Relaxed structures from a DFT study of C on Se's site in free-standing monolayer WSe2 (2H) under 2% biaxial tension

They can include metastable forms and reference structures, such as a clean host or a free molecule. Learned potentials proposed many of the starting structures, and made any amorphous part.

A slab (CSe71W36, charge -2, net moment 2 μB), relaxed in r2SCAN+rVV10:
108
Lattice="20.191 0 0 -10.0955 17.4859 0 0 0 19" pbc="T T F"
Se 0 1.942 7.711
Se 3.369 1.942 7.959
Se 6.734 1.94 7.997
Se 10.098 1.942 8.01
Se 13.459 1.941 7.996
Se 16.822 1.94 7.957
Se -1.683 4.862 7.955
Se 1.685 4.86 7.959
Se 5.049 4.857 7.992
Se 8.414 4.855 8.012
Se 11.779 4.855 8.012
Se 15.143 4.857 7.992
Se -3.363 7.774 7.997
Se 0.001 7.781 7.981
Se 3.365 7.775 7.997
Se 6.73 7.772 8.012
Se 10.097 7.771 8.015
Se 13.462 7.772 8.011
Se -5.048 10.686 8.01
Se -1.683 10.688 8.006
Se 1.684 10.688 8.006
Se 5.049 10.687 8.01
Se 8.412 10.686 8.011
Se 11.78 10.685 8.01
Se -6.727 13.599 7.996
Se -3.362 13.598 8.005
Se 0.001 13.601 8.008
Se 3.364 13.599 8.006
Se 6.728 13.599 7.996
Se 10.096 13.599 7.992
Se -8.409 16.51 7.954
Se -5.039 16.51 7.981
Se -1.68 16.513 8.006
Se 1.682 16.513 8.006
Se 5.04 16.509 7.982
Se 8.409 16.51 7.956
W 0 0.127 9.539
W 1.568 2.848 9.544
W -1.571 2.85 9.54
W 3.36 0.001 9.598
W 6.723 -0.001 9.635
W 10.097 0 9.647
W 13.468 0 9.636
W 16.832 0.002 9.598
W 5.038 2.91 9.619
W 8.409 2.908 9.646
W 11.786 2.909 9.646
W 15.156 2.91 9.619
W -3.354 5.819 9.618
W -0.001 5.823 9.599
W 3.357 5.821 9.619
W 6.724 5.824 9.643
W 13.469 5.825 9.643
W -5.041 8.739 9.646
W -1.677 8.737 9.635
W 1.679 8.737 9.636
W 5.041 8.741 9.646
W -6.731 11.665 9.646
W -3.364 11.658 9.646
W 0 11.657 9.645
W 3.366 11.658 9.646
W 6.731 11.666 9.646
W 10.097 11.664 9.643
W -8.415 14.585 9.617
W -5.05 14.578 9.635
W -1.682 14.571 9.645
W 1.684 14.572 9.646
W 5.052 14.577 9.635
W 8.415 14.583 9.618
W 10.097 5.826 9.652
W 8.412 8.744 9.651
W 11.781 8.744 9.651
C -0.001 1.942 10.474
Se 3.283 1.948 11.221
Se 16.91 1.948 11.222
Se -1.646 4.782 11.222
Se 1.647 4.783 11.222
Se -8.46 16.583 11.221
Se 8.46 16.583 11.221
Se 6.707 1.94 11.274
Se 10.098 1.942 11.285
Se 13.486 1.941 11.275
Se 5.025 4.844 11.266
Se 15.168 4.844 11.265
Se 8.406 4.852 11.284
Se 11.787 4.852 11.285
Se -3.35 7.75 11.273
Se 0.001 7.744 11.265
Se 3.352 7.751 11.274
Se 6.724 7.767 11.284
Se 10.097 7.772 11.289
Se 13.468 7.767 11.285
Se -5.047 10.686 11.283
Se -1.681 10.678 11.28
Se 1.682 10.677 11.28
Se 5.049 10.687 11.285
Se 8.414 10.695 11.285
Se 11.778 10.694 11.285
Se -6.741 13.623 11.273
Se -3.371 13.605 11.28
Se 0.001 13.6 11.285
Se 3.372 13.605 11.281
Se 6.742 13.622 11.275
Se 10.097 13.628 11.265
Se -5.071 16.528 11.264
Se -1.69 16.517 11.28
Se 1.692 16.517 11.281
Se 5.073 16.528 11.264

A slab (CSe71W36, charge -2), relaxed in HSE06:
108
Lattice="20.1177 0 0 -10.0589 17.4225 0 0 0 19" pbc="T T F"
Se -0.003 1.936 7.7
Se 3.344 1.949 7.988
Se 6.705 1.933 8.012
Se 10.059 1.933 8.025
Se 13.413 1.933 8.012
Se 16.771 1.946 7.984
Se -1.681 4.829 7.985
Se 1.684 4.826 7.988
Se 5.041 4.846 8.004
Se 8.386 4.836 8.026
Se 11.734 4.836 8.025
Se 15.079 4.845 8.004
Se -3.349 7.744 8.013
Se 0.001 7.737 8.004
Se 3.351 7.744 8.012
Se 6.705 7.747 8.026
Se 10.06 7.743 8.028
Se 13.414 7.747 8.025
Se -5.027 10.648 8.025
Se -1.675 10.646 8.025
Se 1.676 10.646 8.025
Se 5.028 10.648 8.024
Se 8.379 10.647 8.025
Se 11.74 10.647 8.026
Se 10.059 13.539 8.004
Se -6.704 13.553 8.012
Se -3.353 13.553 8.025
Se 0 13.551 8.025
Se 3.353 13.552 8.024
Se 6.704 13.553 8.012
Se -8.396 16.456 7.987
Se -5.036 16.459 8.004
Se -1.678 16.454 8.025
Se 1.678 16.454 8.024
Se 5.034 16.457 8.003
Se 8.397 16.455 7.986
W 3.339 0.008 9.623
W 16.778 0.007 9.621
W -0.001 0.177 9.574
W -1.528 2.818 9.571
W 1.519 2.813 9.577
W 5.034 2.921 9.638
W 15.087 2.918 9.637
W 0 5.792 9.622
W 3.371 5.803 9.638
W 16.752 5.801 9.637
W 8.395 14.508 9.637
W 11.723 14.508 9.637
W 6.694 0.001 9.654
W 10.059 0 9.662
W 13.424 0 9.652
W 8.378 2.896 9.66
W 11.741 2.897 9.66
W 6.705 5.807 9.657
W 10.06 5.806 9.663
W 13.414 5.806 9.656
W -5.02 8.71 9.66
W -1.67 8.701 9.653
W 1.671 8.701 9.653
W 5.021 8.711 9.66
W 8.382 8.712 9.663
W 11.738 8.712 9.663
W -6.702 11.623 9.66
W -3.352 11.615 9.662
W 0 11.615 9.662
W 3.353 11.615 9.661
W 6.702 11.623 9.659
W 10.059 11.617 9.656
W -5.035 14.529 9.653
W -1.677 14.519 9.662
W 1.677 14.519 9.662
W 5.036 14.529 9.652
C -0.003 1.936 10.554
Se 3.272 1.96 11.241
Se 16.847 1.956 11.24
Se -1.653 4.757 11.241
Se 1.656 4.758 11.24
Se -8.443 16.514 11.241
Se 8.442 16.514 11.24
Se 6.683 1.936 11.292
Se 10.06 1.934 11.298
Se 13.436 1.936 11.29
Se 5.022 4.835 11.286
Se 8.379 4.835 11.296
Se 11.741 4.835 11.296
Se 15.099 4.833 11.285
Se -3.34 7.722 11.29
Se 0.001 7.705 11.282
Se 3.342 7.723 11.291
Se 6.701 7.742 11.296
Se 10.06 7.743 11.3
Se 13.419 7.741 11.296
Se -5.028 10.648 11.298
Se -1.674 10.637 11.295
Se 1.675 10.637 11.294
Se 5.029 10.648 11.298
Se 8.381 10.653 11.296
Se 11.738 10.653 11.296
Se -6.718 13.572 11.291
Se -3.361 13.557 11.295
Se 0 13.551 11.3
Se 3.362 13.557 11.294
Se 6.718 13.571 11.29
Se 10.059 13.561 11.285
Se -5.063 16.474 11.283
Se -1.686 16.459 11.295
Se 1.687 16.458 11.294
Se 5.062 16.473 11.281

A slab (CSe71W36), relaxed in HSE06:
108
Lattice="20.1177 0 0 -10.0589 17.4225 0 0 0 19" pbc="T T F"
Se 0 1.936 7.741
Se 3.38 1.927 7.915
Se 16.737 1.927 7.915
Se -1.683 4.868 7.915
Se 1.683 4.867 7.915
Se 0 7.768 7.947
Se -8.361 16.435 7.915
Se -5.008 16.442 7.947
Se 5.008 16.442 7.947
Se 8.361 16.435 7.915
Se 6.718 1.933 7.964
Se 10.059 1.937 7.977
Se 13.4 1.933 7.963
Se 5.032 4.841 7.961
Se 8.384 4.84 7.978
Se 11.734 4.84 7.978
Se 15.086 4.841 7.961
Se 6.708 7.744 7.978
Se 10.059 7.743 7.984
Se 13.41 7.744 7.978
Se -3.357 7.755 7.963
Se 3.357 7.755 7.963
Se -5.03 10.646 7.977
Se 5.031 10.646 7.977
Se 8.383 10.645 7.978
Se 11.735 10.645 7.978
Se -1.678 10.654 7.971
Se 1.678 10.654 7.971
Se -6.698 13.542 7.964
Se -3.347 13.546 7.971
Se 3.347 13.546 7.971
Se 6.698 13.542 7.963
Se 10.059 13.548 7.961
Se 0 13.551 7.974
Se -1.67 16.452 7.971
Se 1.67 16.452 7.971
W 0 0.053 9.498
W -1.63 2.877 9.498
W 1.63 2.877 9.498
W 10.059 0 9.613
W 5.021 2.892 9.583
W 8.38 2.902 9.614
W 11.738 2.902 9.614
W 15.097 2.892 9.583
W -3.339 5.805 9.583
W 0 5.814 9.562
W 3.339 5.805 9.583
W 6.701 5.804 9.611
W 10.059 5.806 9.62
W 13.417 5.804 9.611
W -5.027 8.709 9.614
W -1.675 8.713 9.601
W 1.675 8.713 9.601
W 5.027 8.709 9.614
W 8.381 8.712 9.62
W 11.737 8.712 9.62
W -6.706 11.618 9.614
W -3.353 11.615 9.613
W 0 11.615 9.612
W 3.353 11.615 9.613
W 6.706 11.618 9.614
W 10.059 11.621 9.611
W -8.377 14.532 9.583
W -5.027 14.519 9.601
W -1.676 14.518 9.612
W 1.676 14.518 9.612
W 5.028 14.519 9.601
W 8.377 14.532 9.583
W -6.7 17.419 9.562
W -3.352 17.42 9.601
W 3.352 17.42 9.601
W 6.7 17.419 9.561
C 0 1.936 10.274
Se 3.287 1.93 11.185
Se 6.688 1.933 11.24
Se 13.43 1.932 11.24
Se 16.83 1.93 11.185
Se -1.639 4.785 11.185
Se 1.639 4.785 11.185
Se 5.006 4.826 11.23
Se 15.112 4.826 11.23
Se -3.341 7.729 11.24
Se 0 7.728 11.229
Se 3.341 7.729 11.24
Se -1.675 10.642 11.249
Se 1.676 10.642 11.248
Se -6.712 13.568 11.24
Se -3.356 13.554 11.249
Se 3.356 13.554 11.248
Se 6.712 13.568 11.24
Se 10.059 13.578 11.23
Se -8.411 16.514 11.185
Se -5.042 16.462 11.229
Se -1.681 16.456 11.249
Se 1.681 16.456 11.248
Se 5.042 16.462 11.228
Se 8.411 16.514 11.185
Se 10.059 1.935 11.253
Se 8.375 4.837 11.254
Se 11.743 4.837 11.254
Se 6.7 7.738 11.254
Se 10.059 7.743 11.259
Se 13.418 7.738 11.254
Se -5.029 10.647 11.253
Se 5.029 10.647 11.253
Se 8.384 10.655 11.254
Se 11.734 10.654 11.254
Se 0 13.551 11.251

A slab (CSe71W36, charge -1, net moment 1 μB), relaxed in HSE06:
108
Lattice="20.1177 0 0 -10.0589 17.4225 0 0 0 19" pbc="T T F"
Se 0 1.936 7.722
Se 16.76 1.934 7.95
Se -1.678 4.845 7.95
Se 8.379 16.45 7.95
Se 3.358 1.935 7.95
Se 6.708 1.934 7.989
Se 10.059 1.936 8.001
Se 13.41 1.934 7.988
Se 1.678 4.845 7.95
Se 5.032 4.841 7.983
Se 8.383 4.838 8.001
Se 11.735 4.838 8.001
Se 15.087 4.841 7.983
Se -3.352 7.746 7.989
Se 3.352 7.746 7.988
Se 6.705 7.744 8.001
Se 10.059 7.743 8.005
Se 13.413 7.744 8.001
Se 0 7.753 7.974
Se -5.029 10.647 8.001
Se -1.676 10.65 7.997
Se 1.677 10.649 7.997
Se 5.03 10.647 8.001
Se 8.381 10.647 8.001
Se 11.737 10.647 8.001
Se -6.703 13.55 7.989
Se -3.351 13.549 7.997
Se 3.351 13.549 7.997
Se 6.703 13.55 7.989
Se 10.059 13.548 7.983
Se 0 13.551 7.999
Se -5.021 16.449 7.974
Se 5.021 16.449 7.974
Se -8.379 16.451 7.95
Se -1.674 16.453 7.997
Se 1.674 16.453 7.997
W 0 0.121 9.535
W -1.572 2.844 9.534
W 1.572 2.843 9.536
W 3.35 0.002 9.591
W 6.7 -0.001 9.627
W 10.059 -0.001 9.637
W 13.418 -0.001 9.626
W 16.768 0.002 9.591
W 5.019 2.903 9.61
W 8.377 2.9 9.636
W 11.741 2.9 9.636
W 15.1 2.902 9.61
W -3.346 5.798 9.61
W 0 5.804 9.591
W 3.347 5.799 9.61
W 6.701 5.804 9.633
W 10.059 5.805 9.641
W 13.417 5.804 9.633
W -5.023 8.708 9.636
W -1.672 8.707 9.626
W 1.673 8.707 9.626
W 5.024 8.708 9.636
W 8.381 8.712 9.641
W 11.738 8.712 9.641
W -6.705 11.621 9.636
W -3.352 11.615 9.637
W 0 11.614 9.636
W 3.353 11.615 9.637
W 6.706 11.621 9.636
W 10.059 11.621 9.633
W -8.387 14.528 9.61
W -5.031 14.524 9.627
W -1.677 14.519 9.636
W 1.677 14.519 9.636
W 5.032 14.524 9.626
W 8.387 14.528 9.61
C 0 1.936 10.467
Se 3.274 1.941 11.214
Se 16.845 1.941 11.214
Se -1.641 4.768 11.214
Se 1.642 4.768 11.214
Se -8.427 16.521 11.214
Se 8.427 16.52 11.214
Se 6.682 1.934 11.264
Se 10.059 1.935 11.274
Se 13.436 1.934 11.264
Se 5.009 4.827 11.257
Se 8.376 4.836 11.274
Se 11.743 4.836 11.274
Se 15.11 4.827 11.256
Se -3.34 7.723 11.264
Se 0 7.717 11.255
Se 3.34 7.723 11.264
Se 6.699 7.739 11.274
Se 10.059 7.743 11.278
Se 13.419 7.739 11.274
Se -5.029 10.647 11.274
Se -1.675 10.639 11.271
Se 1.675 10.639 11.271
Se 5.029 10.647 11.274
Se 8.383 10.655 11.274
Se 11.735 10.655 11.274
Se -6.717 13.572 11.264
Se -3.359 13.555 11.271
Se 0 13.551 11.274
Se 3.359 13.555 11.271
Se 6.717 13.572 11.264
Se 10.059 13.575 11.257
Se -5.052 16.467 11.255
Se -1.683 16.457 11.271
Se 1.684 16.457 11.271
Se 5.052 16.467 11.255

A slab (CSe71W36), relaxed in rev-vdW-DF2:
108
Lattice="20.2228 0 0 -10.1114 17.5135 0 0 0 19" pbc="T T F"
Se 0 1.946 7.712
Se 3.392 1.937 7.916
Se 16.831 1.937 7.916
Se -1.688 4.888 7.916
Se 1.688 4.888 7.917
Se 0 7.808 7.941
Se -8.408 16.527 7.917
Se -5.035 16.529 7.941
Se 5.035 16.529 7.941
Se 8.408 16.527 7.917
Se 6.751 1.943 7.958
Se 10.111 1.947 7.97
Se 13.472 1.943 7.958
Se 5.056 4.865 7.955
Se 8.427 4.865 7.971
Se 11.796 4.865 7.971
Se 15.166 4.865 7.955
Se -3.373 7.794 7.958
Se 3.373 7.794 7.958
Se 6.742 7.784 7.971
Se 10.112 7.784 7.976
Se 13.481 7.784 7.971
Se -5.057 10.702 7.97
Se -1.686 10.709 7.964
Se 1.686 10.709 7.964
Se 5.057 10.702 7.97
Se 8.426 10.702 7.971
Se 11.797 10.702 7.971
Se -6.733 13.614 7.958
Se -3.365 13.617 7.964
Se 0 13.622 7.966
Se 3.365 13.617 7.964
Se 6.733 13.614 7.958
Se 10.112 13.621 7.955
Se -1.679 16.538 7.964
Se 1.679 16.538 7.964
W 0 0.074 9.519
W -1.621 2.882 9.518
W 1.621 2.882 9.518
W 10.111 0 9.625
W 5.046 2.908 9.597
W 8.423 2.917 9.626
W 11.8 2.917 9.626
W 15.177 2.908 9.597
W -3.356 5.835 9.597
W 0 5.847 9.578
W 3.356 5.835 9.597
W 6.735 5.834 9.623
W 10.111 5.836 9.631
W 13.488 5.834 9.623
W -5.053 8.755 9.626
W -1.683 8.758 9.614
W 1.683 8.758 9.614
W 5.053 8.755 9.626
W 8.425 8.758 9.631
W 11.798 8.758 9.631
W -6.741 11.679 9.626
W -3.37 11.676 9.625
W 0 11.677 9.624
W 3.37 11.676 9.625
W 6.741 11.679 9.626
W 10.112 11.683 9.623
W -8.422 14.609 9.597
W -5.053 14.596 9.614
W -1.684 14.594 9.624
W 1.684 14.594 9.624
W 5.053 14.596 9.614
W 8.422 14.608 9.597
W -6.733 17.509 9.578
W -3.37 17.511 9.614
W 3.37 17.51 9.614
W 6.733 17.509 9.578
C 0 1.946 10.333
Se 3.303 1.941 11.218
Se 16.92 1.941 11.218
Se -1.647 4.809 11.218
Se 1.647 4.809 11.218
Se -8.455 16.602 11.218
Se 8.455 16.601 11.218
Se 6.723 1.942 11.271
Se 10.112 1.945 11.284
Se 13.5 1.942 11.271
Se 5.032 4.851 11.262
Se 8.419 4.862 11.284
Se 11.804 4.862 11.284
Se 15.191 4.851 11.262
Se -3.358 7.77 11.271
Se 0 7.771 11.263
Se 3.358 7.77 11.272
Se 6.735 7.779 11.284
Se 10.112 7.784 11.288
Se 13.488 7.779 11.284
Se -5.055 10.703 11.284
Se -1.684 10.699 11.28
Se 1.684 10.699 11.28
Se 5.055 10.703 11.284
Se 8.427 10.71 11.284
Se 11.796 10.71 11.284
Se -6.747 13.639 11.272
Se -3.373 13.624 11.28
Se 0 13.622 11.282
Se 3.373 13.624 11.28
Se 6.747 13.639 11.272
Se 10.111 13.649 11.262
Se -5.067 16.547 11.263
Se -1.689 16.541 11.28
Se 1.689 16.541 11.28
Se 5.067 16.547 11.263

A slab (CSe71W36, charge -1, net moment 1 μB), relaxed in rev-vdW-DF2:
108
Lattice="20.2228 0 0 -10.1114 17.5135 0 0 0 19" pbc="T T F"
Se 0 1.946 7.695
Se 3.375 1.945 7.942
Se 16.847 1.945 7.942
Se -1.687 4.87 7.942
Se 1.687 4.87 7.942
Se -8.423 16.537 7.941
Se 8.422 16.536 7.942
Se 6.744 1.942 7.977
Se 10.112 1.945 7.99
Se 13.479 1.942 7.978
Se 5.057 4.866 7.972
Se 8.427 4.863 7.991
Se 11.797 4.863 7.991
Se 15.166 4.866 7.973
Se -3.369 7.788 7.978
Se 0 7.794 7.963
Se 3.369 7.788 7.977
Se 6.74 7.785 7.991
Se 10.112 7.784 7.995
Se 13.483 7.785 7.991
Se -5.055 10.703 7.99
Se -1.685 10.706 7.986
Se 1.685 10.706 7.986
Se 5.055 10.703 7.99
Se 8.424 10.703 7.991
Se 11.798 10.703 7.991
Se -6.736 13.62 7.977
Se -3.368 13.62 7.986
Se 0 13.622 7.988
Se 3.368 13.62 7.986
Se 6.736 13.621 7.978
Se 10.111 13.62 7.972
Se -5.047 16.535 7.962
Se -1.682 16.539 7.986
Se 1.683 16.539 7.986
Se 5.046 16.535 7.963
W 0 0.127 9.546
W -1.575 2.855 9.546
W 1.574 2.855 9.546
W 3.369 0.001 9.6
W 10.111 -0.001 9.645
W 16.854 0.001 9.6
W 5.047 2.917 9.618
W 8.421 2.914 9.645
W 11.802 2.914 9.645
W 15.176 2.917 9.619
W -3.364 5.831 9.619
W 0 5.836 9.6
W 3.365 5.831 9.618
W 6.735 5.834 9.642
W 10.111 5.835 9.649
W 13.488 5.834 9.642
W -5.049 8.755 9.645
W -1.68 8.753 9.635
W 1.681 8.753 9.635
W 5.049 8.755 9.645
W 8.424 8.758 9.649
W 11.799 8.758 9.649
W -6.739 11.683 9.645
W -3.37 11.676 9.645
W 0 11.676 9.644
W 3.37 11.676 9.645
W 6.739 11.682 9.645
W 10.111 11.683 9.642
W -8.429 14.603 9.618
W -5.057 14.601 9.635
W -1.685 14.594 9.644
W 1.685 14.594 9.644
W 5.057 14.601 9.635
W 8.429 14.603 9.618
W -3.376 17.511 9.635
W 3.376 17.511 9.635
C 0 1.946 10.475
Se 3.292 1.952 11.239
Se 16.932 1.951 11.24
Se -1.65 4.794 11.24
Se 1.651 4.794 11.24
Se -8.471 16.606 11.239
Se 8.47 16.606 11.24
Se 6.718 1.943 11.291
Se 10.112 1.945 11.302
Se 13.505 1.943 11.292
Se 5.035 4.852 11.284
Se 8.419 4.86 11.301
Se 11.804 4.861 11.302
Se 15.188 4.853 11.284
Se -3.356 7.765 11.292
Se 0 7.759 11.283
Se 3.357 7.765 11.292
Se 6.734 7.78 11.301
Se 10.111 7.784 11.305
Se 13.489 7.78 11.302
Se -5.055 10.703 11.302
Se -1.684 10.696 11.298
Se 1.684 10.696 11.298
Se 5.054 10.703 11.302
Se 8.426 10.711 11.301
Se 11.797 10.711 11.301
Se -6.75 13.643 11.292
Se -3.376 13.627 11.298
Se 0 13.622 11.302
Se 3.376 13.626 11.298
Se 6.75 13.643 11.292
Se 10.112 13.646 11.284
Se -1.692 16.543 11.298
Se 1.692 16.543 11.298
Se -5.077 16.553 11.283
Se 5.077 16.553 11.284

A slab (CSe71W36, charge -2), relaxed in rev-vdW-DF2:
108
Lattice="20.2228 0 0 -10.1114 17.5135 0 0 0 19" pbc="T T F"
Se 0 1.946 7.68
Se 6.741 1.941 7.993
Se 10.112 1.943 8.008
Se 13.482 1.941 7.994
Se 3.364 1.958 7.967
Se 16.858 1.958 7.967
Se -1.692 4.854 7.967
Se 1.692 4.854 7.967
Se 5.063 4.869 7.988
Se 8.428 4.861 8.008
Se 11.796 4.861 8.008
Se 15.16 4.869 7.988
Se -3.366 7.786 7.994
Se 0 7.779 7.985
Se 3.366 7.786 7.994
Se 6.738 7.787 8.008
Se 10.112 7.784 8.012
Se 13.485 7.787 8.008
Se -5.053 10.704 8.008
Se -1.683 10.703 8.007
Se 1.684 10.703 8.007
Se 5.053 10.704 8.008
Se 8.422 10.704 8.008
Se 11.801 10.704 8.008
Se -6.736 13.624 7.993
Se -3.369 13.623 8.006
Se 0 13.622 8.008
Se 3.37 13.623 8.007
Se 6.737 13.624 7.993
Se 10.112 13.613 7.988
Se -8.439 16.54 7.966
Se -5.06 16.543 7.985
Se -1.686 16.539 8.006
Se 1.686 16.539 8.006
Se 5.06 16.543 7.985
Se 8.439 16.54 7.966
W 3.356 0.008 9.62
W 16.866 0.008 9.621
W 0 0.173 9.574
W -1.535 2.832 9.575
W 1.535 2.833 9.575
W 5.059 2.929 9.638
W 15.165 2.929 9.639
W 0 5.822 9.621
W 3.381 5.835 9.639
W 16.843 5.835 9.639
W 8.433 14.588 9.638
W 11.79 14.587 9.638
W 6.731 -0.001 9.654
W 13.492 -0.001 9.654
W 8.42 2.91 9.661
W 11.803 2.911 9.661
W 6.738 5.836 9.658
W 10.112 5.835 9.665
W 13.485 5.836 9.658
W -1.679 8.748 9.654
W 1.679 8.749 9.654
W -5.045 8.756 9.662
W 5.045 8.756 9.662
W 8.424 8.758 9.665
W 11.8 8.759 9.665
W -6.736 11.685 9.661
W -3.368 11.677 9.663
W 0 11.676 9.664
W 3.369 11.677 9.663
W 6.736 11.685 9.661
W 10.112 11.68 9.658
W -5.06 14.604 9.654
W -1.685 14.595 9.663
W 1.685 14.595 9.664
W 5.06 14.604 9.654
W 0 17.511 9.663
C 0 1.946 10.559
Se 6.717 1.944 11.312
Se 10.112 1.944 11.318
Se 13.506 1.944 11.312
Se 3.288 1.967 11.259
Se 16.935 1.967 11.26
Se -1.662 4.783 11.26
Se 1.662 4.783 11.26
Se 5.043 4.857 11.304
Se 8.421 4.86 11.317
Se 11.803 4.86 11.317
Se 15.18 4.857 11.304
Se 0 7.746 11.302
Se -3.356 7.764 11.312
Se 3.357 7.764 11.312
Se 6.734 7.781 11.317
Se 10.112 7.784 11.32
Se 13.49 7.781 11.317
Se -5.054 10.704 11.318
Se -1.683 10.693 11.316
Se 1.683 10.693 11.316
Se 5.054 10.704 11.318
Se 8.425 10.711 11.317
Se 11.798 10.71 11.317
Se -6.751 13.644 11.312
Se -3.378 13.629 11.315
Se 0 13.622 11.32
Se 3.378 13.629 11.315
Se 6.751 13.644 11.312
Se 10.112 13.637 11.304
Se -1.695 16.544 11.315
Se 1.695 16.544 11.316
Se -8.485 16.601 11.259
Se -5.089 16.56 11.301
Se 5.089 16.56 11.301
Se 8.486 16.602 11.259
